Relaxed structures from a DFT study of N2 adsorbed on hydroxylated wurtzite ZnO(10-10), with 3.0 terminal OH, 3.0 bridging OH and 3.0 H2O per nm²

They can include metastable forms and reference structures, such as a clean host or a free molecule. Learned potentials proposed many of the starting structures, and made any amorphous part.

A slab (H32N2O80Zn64), relaxed in r2SCAN+rVV10 with the first 88 atoms held:
178
Lattice="12.9027 0 0 0 10.3924 0 0 0 31" pbc="T T F"
H 1.854 4.167 5.003
H 8.318 4.17 5.008
H 1.847 9.373 5
H 8.319 9.37 5.009
H 6.069 4.037 5.57
H 12.515 4.037 5.569
H 6.075 9.238 5.571
H 12.517 9.236 5.568
O 1.286 4.003 5.761
O 5.088 4.026 5.765
O 7.744 4.007 5.762
O 11.533 4.026 5.764
O 1.282 9.206 5.76
O 5.092 9.226 5.764
O 7.747 9.205 5.763
O 11.533 9.224 5.76
H 4.942 3.122 6.176
H 11.389 3.121 6.174
H 4.946 8.321 6.171
H 11.388 8.32 6.169
H 1.544 2.453 6.562
H 7.999 2.456 6.565
H 1.546 7.647 6.561
H 8.002 7.651 6.565
O 4.84 1.925 7.349
O 11.291 1.925 7.347
Zn 1.596 5.087 7.326
Zn 8.048 5.091 7.327
O 4.841 7.121 7.347
O 11.292 7.121 7.347
Zn 1.595 10.286 7.326
Zn 8.048 10.287 7.33
Zn 4.858 0.016 7.388
Zn 11.307 0.016 7.384
O 1.598 1.899 7.387
O 8.049 1.902 7.389
Zn 4.857 5.213 7.388
Zn 11.308 5.212 7.388
O 1.599 7.095 7.386
O 8.051 7.097 7.39
Zn 3.285 2.573 8.286
Zn 6.37 2.577 8.334
Zn 9.738 2.574 8.288
Zn 12.822 2.575 8.333
O 3.223 4.545 8.29
O 9.675 4.546 8.292
Zn 3.287 7.769 8.285
Zn 6.372 7.772 8.333
Zn 9.739 7.77 8.288
Zn 12.823 7.772 8.332
O 3.223 9.742 8.289
O 9.676 9.742 8.292
O 0.008 4.541 8.365
O 6.46 4.542 8.366
O 0.007 9.737 8.365
O 6.46 9.737 8.367
O 3.217 1.942 10.145
O 9.669 1.943 10.146
O 3.217 7.139 10.144
O 9.669 7.139 10.147
O 0 1.941 10.18
O 6.451 1.942 10.181
Zn 0.002 5.164 10.217
Zn 3.221 5.161 10.169
Zn 6.453 5.164 10.218
Zn 9.673 5.161 10.171
O 0 7.138 10.18
O 6.451 7.138 10.181
Zn 0.001 10.359 10.217
Zn 3.221 10.357 10.169
Zn 6.452 10.36 10.218
Zn 9.673 10.357 10.171
Zn 1.617 2.58 11.08
Zn 4.825 2.575 11.082
Zn 8.068 2.58 11.08
Zn 11.278 2.576 11.082
O 1.624 4.546 11.136
O 4.824 4.545 11.131
O 8.075 4.546 11.136
O 11.277 4.545 11.132
Zn 1.617 7.777 11.079
Zn 4.826 7.771 11.081
Zn 8.068 7.777 11.08
Zn 11.279 7.772 11.082
O 1.623 9.742 11.136
O 4.824 9.74 11.131
O 8.075 9.743 11.136
O 11.276 9.74 11.132
O 1.596 1.962 12.952
O 4.84 1.959 12.956
O 8.048 1.963 12.952
O 11.293 1.96 12.956
Zn 1.607 5.19 12.989
Zn 4.84 5.183 12.983
Zn 8.059 5.191 12.989
Zn 11.293 5.184 12.985
O 1.596 7.159 12.952
O 4.842 7.155 12.955
O 8.05 7.16 12.952
O 11.295 7.157 12.957
Zn 1.605 10.386 12.99
Zn 4.84 10.379 12.983
Zn 8.06 10.386 12.99
Zn 11.293 10.38 12.985
Zn 3.215 2.583 13.876
Zn 6.447 2.58 13.913
Zn 9.668 2.584 13.874
Zn 12.899 2.58 13.917
O 0.002 4.558 13.929
O 3.221 4.555 13.902
O 6.453 4.558 13.925
O 9.673 4.556 13.902
Zn 3.216 7.779 13.874
Zn 6.448 7.777 13.913
Zn 9.669 7.781 13.875
Zn 12.901 7.777 13.918
O 0.001 9.755 13.932
O 3.22 9.751 13.901
O 6.453 9.754 13.926
O 9.673 9.754 13.906
O 3.208 1.956 15.723
O 9.658 1.961 15.722
Zn 3.299 5.19 15.748
Zn 9.751 5.194 15.747
O 3.212 7.155 15.722
O 9.661 7.158 15.723
Zn 3.298 10.384 15.747
O 6.442 1.964 15.789
O 12.893 1.964 15.795
Zn 6.382 5.188 15.783
Zn 12.836 5.189 15.788
O 6.446 7.161 15.79
O 12.898 7.162 15.796
Zn 6.381 10.384 15.785
Zn 9.754 10.388 15.753
Zn 12.832 10.383 15.793
Zn 4.811 2.631 16.697
Zn 11.262 2.639 16.697
O 1.619 4.51 16.689
O 4.833 4.54 16.73
O 8.07 4.516 16.689
O 11.283 4.547 16.734
Zn 4.815 7.828 16.698
Zn 11.265 7.83 16.699
O 1.618 9.707 16.695
O 4.831 9.737 16.733
O 8.069 9.712 16.691
O 11.282 9.739 16.745
Zn 1.619 2.507 16.759
Zn 8.068 2.51 16.754
Zn 1.624 7.701 16.763
Zn 8.071 7.706 16.757
H 1.676 5.069 17.511
H 8.119 5.071 17.513
H 1.674 10.274 17.512
H 8.115 10.268 17.514
H 4.729 0.542 17.909
H 11.171 0.565 17.932
H 4.741 5.738 17.908
H 11.178 5.745 17.915
O 1.926 1.417 18.32
O 4.583 1.445 18.321
O 8.365 1.428 18.322
O 11.013 1.47 18.326
O 1.943 6.6 18.313
O 4.593 6.64 18.319
O 8.374 6.623 18.322
O 11.026 6.648 18.323
H 3.602 1.456 18.518
H 10.028 1.476 18.51
H 3.609 6.646 18.508
H 10.043 6.657 18.512
H 1.331 1.556 19.062
H 7.789 1.593 19.073
H 1.378 6.761 19.073
H 7.798 6.783 19.074
N 0.011 9.653 19.851
N 0.23 8.596 20.02

A slab (H32N2O80Zn64), relaxed in r2SCAN+rVV10 with the first 88 atoms held:
178
Lattice="12.9027 0 0 0 10.3924 0 0 0 31" pbc="T T F"
H 1.854 4.167 5.003
H 8.318 4.17 5.008
H 1.847 9.373 5
H 8.319 9.37 5.009
H 6.069 4.037 5.57
H 12.515 4.037 5.569
H 6.075 9.238 5.571
H 12.517 9.236 5.568
O 1.286 4.003 5.761
O 5.088 4.026 5.765
O 7.744 4.007 5.762
O 11.533 4.026 5.764
O 1.282 9.206 5.76
O 5.092 9.226 5.764
O 7.747 9.205 5.763
O 11.533 9.224 5.76
H 4.942 3.122 6.176
H 11.389 3.121 6.174
H 4.946 8.321 6.171
H 11.388 8.32 6.169
H 1.544 2.453 6.562
H 7.999 2.456 6.565
H 1.546 7.647 6.561
H 8.002 7.651 6.565
O 4.84 1.925 7.349
O 11.291 1.925 7.347
Zn 1.596 5.087 7.326
Zn 8.048 5.091 7.327
O 4.841 7.121 7.347
O 11.292 7.121 7.347
Zn 1.595 10.286 7.326
Zn 8.048 10.287 7.33
Zn 4.858 0.016 7.388
Zn 11.307 0.016 7.384
O 1.598 1.899 7.387
O 8.049 1.902 7.389
Zn 4.857 5.213 7.388
Zn 11.308 5.212 7.388
O 1.599 7.095 7.386
O 8.051 7.097 7.39
Zn 3.285 2.573 8.286
Zn 6.37 2.577 8.334
Zn 9.738 2.574 8.288
Zn 12.822 2.575 8.333
O 3.223 4.545 8.29
O 9.675 4.546 8.292
Zn 3.287 7.769 8.285
Zn 6.372 7.772 8.333
Zn 9.739 7.77 8.288
Zn 12.823 7.772 8.332
O 3.223 9.742 8.289
O 9.676 9.742 8.292
O 0.008 4.541 8.365
O 6.46 4.542 8.366
O 0.007 9.737 8.365
O 6.46 9.737 8.367
O 3.217 1.942 10.145
O 9.669 1.943 10.146
O 3.217 7.139 10.144
O 9.669 7.139 10.147
O 0 1.941 10.18
O 6.451 1.942 10.181
Zn 0.002 5.164 10.217
Zn 3.221 5.161 10.169
Zn 6.453 5.164 10.218
Zn 9.673 5.161 10.171
O 0 7.138 10.18
O 6.451 7.138 10.181
Zn 0.001 10.359 10.217
Zn 3.221 10.357 10.169
Zn 6.452 10.36 10.218
Zn 9.673 10.357 10.171
Zn 1.617 2.58 11.08
Zn 4.825 2.575 11.082
Zn 8.068 2.58 11.08
Zn 11.278 2.576 11.082
O 1.624 4.546 11.136
O 4.824 4.545 11.131
O 8.075 4.546 11.136
O 11.277 4.545 11.132
Zn 1.617 7.777 11.079
Zn 4.826 7.771 11.081
Zn 8.068 7.777 11.08
Zn 11.279 7.772 11.082
O 1.623 9.742 11.136
O 4.824 9.74 11.131
O 8.075 9.743 11.136
O 11.276 9.74 11.132
O 1.597 1.962 12.952
O 4.842 1.959 12.956
O 8.049 1.963 12.952
O 11.294 1.959 12.956
Zn 1.607 5.19 12.989
Zn 4.84 5.183 12.984
Zn 8.059 5.19 12.989
Zn 11.293 5.184 12.985
O 1.597 7.159 12.952
O 4.842 7.155 12.955
O 8.05 7.159 12.952
O 11.295 7.156 12.957
Zn 1.607 10.386 12.989
Zn 4.84 10.379 12.983
Zn 8.059 10.387 12.989
Zn 11.293 10.379 12.984
Zn 3.216 2.583 13.876
Zn 6.448 2.58 13.915
Zn 9.668 2.584 13.874
Zn 12.9 2.58 13.917
O 0.002 4.558 13.929
O 3.221 4.555 13.903
O 6.453 4.557 13.926
O 9.673 4.557 13.903
Zn -0.001 7.775 13.919
Zn 3.216 7.778 13.876
Zn 6.448 7.776 13.914
Zn 9.669 7.779 13.875
O 0.001 9.753 13.929
O 3.221 9.751 13.901
O 6.453 9.754 13.927
O 9.672 9.752 13.901
O 3.209 1.958 15.723
O 9.661 1.961 15.722
Zn 3.299 5.19 15.749
Zn 9.752 5.192 15.748
O 3.21 7.154 15.723
O 9.662 7.157 15.724
Zn 3.301 10.386 15.747
Zn 9.748 10.389 15.745
O 6.445 1.964 15.792
O 12.896 1.962 15.793
Zn 6.383 5.187 15.785
Zn 12.836 5.188 15.789
O 6.447 7.16 15.79
O 12.898 7.162 15.798
Zn 6.382 10.383 15.786
Zn 12.833 10.381 15.789
Zn 4.813 2.631 16.699
Zn 11.265 2.636 16.697
O 1.619 4.51 16.691
O 4.833 4.54 16.731
O 8.07 4.515 16.691
O 11.283 4.544 16.735
Zn 4.815 7.827 16.698
Zn 11.266 7.829 16.701
O 1.622 9.709 16.685
O 4.832 9.736 16.733
O 8.069 9.711 16.691
O 11.279 9.739 16.734
Zn 1.62 2.504 16.76
Zn 8.071 2.508 16.758
Zn 1.622 7.704 16.767
Zn 8.071 7.705 16.757
H 1.673 5.067 17.514
H 8.119 5.069 17.514
H 1.666 10.252 17.515
H 8.12 10.267 17.514
H 4.727 0.541 17.91
H 11.172 0.545 17.897
H 4.741 5.737 17.909
H 11.177 5.741 17.915
O 1.922 1.425 18.329
O 4.58 1.444 18.321
O 8.38 1.425 18.323
O 11.032 1.446 18.317
O 1.944 6.602 18.318
O 4.594 6.64 18.32
O 8.377 6.624 18.323
O 11.026 6.644 18.325
H 3.597 1.456 18.514
H 10.05 1.461 18.512
H 3.611 6.647 18.512
H 10.042 6.653 18.513
H 1.359 1.605 19.086
H 7.808 1.587 19.078
H 1.377 6.777 19.073
H 7.802 6.786 19.076
N 12.852 9.071 19.448
N 12.235 9.47 20.258

A slab (H32N2O80Zn64), relaxed in r2SCAN+rVV10 with the first 88 atoms held:
178
Lattice="12.9027 0 0 0 10.3924 0 0 0 31" pbc="T T F"
H 1.854 4.167 5.003
H 8.318 4.17 5.008
H 1.847 9.373 5
H 8.319 9.37 5.009
H 6.069 4.037 5.57
H 12.515 4.037 5.569
H 6.075 9.238 5.571
H 12.517 9.236 5.568
O 1.286 4.003 5.761
O 5.088 4.026 5.765
O 7.744 4.007 5.762
O 11.533 4.026 5.764
O 1.282 9.206 5.76
O 5.092 9.226 5.764
O 7.747 9.205 5.763
O 11.533 9.224 5.76
H 4.942 3.122 6.176
H 11.389 3.121 6.174
H 4.946 8.321 6.171
H 11.388 8.32 6.169
H 1.544 2.453 6.562
H 7.999 2.456 6.565
H 1.546 7.647 6.561
H 8.002 7.651 6.565
O 4.84 1.925 7.349
O 11.291 1.925 7.347
Zn 1.596 5.087 7.326
Zn 8.048 5.091 7.327
O 4.841 7.121 7.347
O 11.292 7.121 7.347
Zn 1.595 10.286 7.326
Zn 8.048 10.287 7.33
Zn 4.858 0.016 7.388
Zn 11.307 0.016 7.384
O 1.598 1.899 7.387
O 8.049 1.902 7.389
Zn 4.857 5.213 7.388
Zn 11.308 5.212 7.388
O 1.599 7.095 7.386
O 8.051 7.097 7.39
Zn 3.285 2.573 8.286
Zn 6.37 2.577 8.334
Zn 9.738 2.574 8.288
Zn 12.822 2.575 8.333
O 3.223 4.545 8.29
O 9.675 4.546 8.292
Zn 3.287 7.769 8.285
Zn 6.372 7.772 8.333
Zn 9.739 7.77 8.288
Zn 12.823 7.772 8.332
O 3.223 9.742 8.289
O 9.676 9.742 8.292
O 0.008 4.541 8.365
O 6.46 4.542 8.366
O 0.007 9.737 8.365
O 6.46 9.737 8.367
O 3.217 1.942 10.145
O 9.669 1.943 10.146
O 3.217 7.139 10.144
O 9.669 7.139 10.147
O 0 1.941 10.18
O 6.451 1.942 10.181
Zn 0.002 5.164 10.217
Zn 3.221 5.161 10.169
Zn 6.453 5.164 10.218
Zn 9.673 5.161 10.171
O 0 7.138 10.18
O 6.451 7.138 10.181
Zn 0.001 10.359 10.217
Zn 3.221 10.357 10.169
Zn 6.452 10.36 10.218
Zn 9.673 10.357 10.171
Zn 1.617 2.58 11.08
Zn 4.825 2.575 11.082
Zn 8.068 2.58 11.08
Zn 11.278 2.576 11.082
O 1.624 4.546 11.136
O 4.824 4.545 11.131
O 8.075 4.546 11.136
O 11.277 4.545 11.132
Zn 1.617 7.777 11.079
Zn 4.826 7.771 11.081
Zn 8.068 7.777 11.08
Zn 11.279 7.772 11.082
O 1.623 9.742 11.136
O 4.824 9.74 11.131
O 8.075 9.743 11.136
O 11.276 9.74 11.132
O 1.597 1.963 12.952
O 4.842 1.959 12.956
O 8.049 1.963 12.952
O 11.295 1.96 12.957
Zn 1.607 5.19 12.989
Zn 4.84 5.184 12.983
Zn 8.059 5.191 12.988
Zn 11.293 5.184 12.984
O 1.597 7.159 12.951
O 4.842 7.156 12.956
O 8.049 7.159 12.952
O 11.294 7.156 12.957
Zn 1.607 10.386 12.989
Zn 4.84 10.379 12.984
Zn 8.059 10.387 12.989
Zn 11.293 10.38 12.984
Zn 3.216 2.583 13.877
Zn 6.448 2.581 13.914
Zn 9.669 2.583 13.875
Zn 12.901 2.58 13.918
O 0.002 4.558 13.929
O 3.221 4.555 13.902
O 6.453 4.558 13.927
O 9.672 4.556 13.901
Zn 3.216 7.779 13.875
Zn 6.448 7.776 13.915
Zn 9.668 7.78 13.874
Zn 12.901 7.776 13.916
O 0.002 9.754 13.929
O 3.221 9.752 13.902
O 6.453 9.754 13.926
O 9.673 9.753 13.902
O 3.21 1.959 15.724
O 9.662 1.961 15.724
Zn 3.301 5.191 15.747
Zn 9.749 5.192 15.745
O 3.21 7.155 15.723
O 9.661 7.157 15.722
Zn 3.299 10.387 15.749
Zn 9.751 10.389 15.747
O 6.447 1.964 15.791
O 12.898 1.966 15.797
Zn 6.382 5.188 15.786
Zn 12.834 5.186 15.789
O 6.446 7.16 15.792
O 12.897 7.159 15.793
Zn 6.383 10.384 15.785
Zn 12.836 10.385 15.789
Zn 4.815 2.632 16.698
Zn 11.266 2.633 16.7
O 1.622 4.513 16.685
O 4.833 4.541 16.733
O 8.07 4.516 16.691
O 11.28 4.543 16.734
Zn 4.813 7.828 16.699
Zn 11.265 7.832 16.696
O 1.619 9.708 16.691
O 4.833 9.737 16.731
O 8.07 9.712 16.69
O 11.283 9.741 16.734
Zn 1.622 2.508 16.768
Zn 8.071 2.509 16.757
Zn 1.62 7.702 16.76
Zn 8.071 7.705 16.758
H 1.666 5.055 17.516
H 8.12 5.071 17.514
H 1.673 10.264 17.514
H 8.12 10.267 17.514
H 4.74 0.542 17.909
H 11.177 0.543 17.912
H 4.728 5.738 17.911
H 11.173 5.742 17.894
O 1.942 1.407 18.318
O 4.593 1.444 18.32
O 8.378 1.427 18.323
O 11.027 1.446 18.323
O 1.924 6.623 18.328
O 4.581 6.642 18.321
O 8.38 6.622 18.323
O 11.033 6.643 18.316
H 3.609 1.452 18.511
H 10.043 1.456 18.512
H 3.599 6.654 18.514
H 10.051 6.657 18.512
H 1.379 1.587 19.075
H 7.804 1.589 19.077
H 1.36 6.802 19.085
H 7.808 6.784 19.078
N 12.844 3.873 19.482
N 12.152 4.198 20.263
